Relaxed structures: P-3m1 PtSe2(0001) on R-3c Al2O3(0001)

7 cells of PtSe2(0001) on 4 of Al2O3(0001), with [41-50] along [1-210]; the film is strained by −3.8% and −3.8% in the plane and +6.0% along its normal. The learned potential PET-MAD placed the film on the substrate, for up to three pairs of terminations. DFT then relaxed up to 6 Å on each side of the interface, with the rest of the substrate held and the rest of the film rigid, and the same atoms of each slab alone.

The strained slab of P-3m1 PtSe2(0001) alone (21 Pt and 42 Se atoms), relaxed in r2SCAN+rVV10:
63
Lattice="9.4981 0 0 -4.7491 8.2256 0 0 0 28" pbc="T T F"
Se 8.478 0.197 6.975
Se 2.373 1.372 6.976
Se 5.765 2.547 6.975
Se -0.342 3.722 6.976
Se 3.051 4.897 6.976
Se -3.055 6.072 6.976
Se 0.337 7.247 6.975
Pt 4.408 0.981 8.36
Pt 7.8 2.155 8.36
Pt 1.694 3.33 8.36
Pt 5.086 4.506 8.36
Pt -1.02 5.681 8.36
Pt 2.373 6.856 8.36
Pt -3.734 8.031 8.36
Se 6.443 0.589 9.727
Se 0.336 1.764 9.727
Se 3.729 2.939 9.726
Se 7.121 4.114 9.726
Se 1.015 5.29 9.726
Se 4.407 6.464 9.726
Se -1.699 7.64 9.726
Se 8.471 0.202 12.609
Se 2.365 1.377 12.609
Se 5.758 2.552 12.609
Se -0.348 3.727 12.609
Se 3.044 4.902 12.609
Se -3.062 6.077 12.609
Se 0.33 7.252 12.609
Pt 4.399 0.985 14.001
Pt 7.792 2.16 14.001
Pt 1.686 3.335 14.001
Pt 5.078 4.51 14.001
Pt -1.028 5.685 14.001
Pt 2.364 6.86 14.001
Pt -3.742 8.035 14.001
Se 6.434 0.593 15.392
Se 0.328 1.768 15.392
Se 3.72 2.943 15.392
Se 7.112 4.118 15.392
Se 1.006 5.293 15.392
Se 4.398 6.468 15.392
Se -1.708 7.643 15.392
Se 8.476 0.206 18.227
Se 2.37 1.381 18.227
Se 5.762 2.556 18.227
Se -0.344 3.731 18.227
Se 3.048 4.906 18.227
Se -3.058 6.081 18.227
Se 0.335 7.256 18.227
Pt 4.405 0.991 19.6
Pt 7.797 2.166 19.6
Pt 1.691 3.341 19.6
Pt 5.084 4.516 19.6
Pt -1.022 5.691 19.6
Pt 2.37 6.866 19.6
Pt -3.736 8.041 19.6
Se 6.44 0.599 20.996
Se 0.334 1.774 20.996
Se 3.726 2.949 20.996
Se -2.38 4.125 20.996
Se 1.012 5.3 20.996
Se 4.404 6.475 20.996
Se -1.702 7.65 20.996
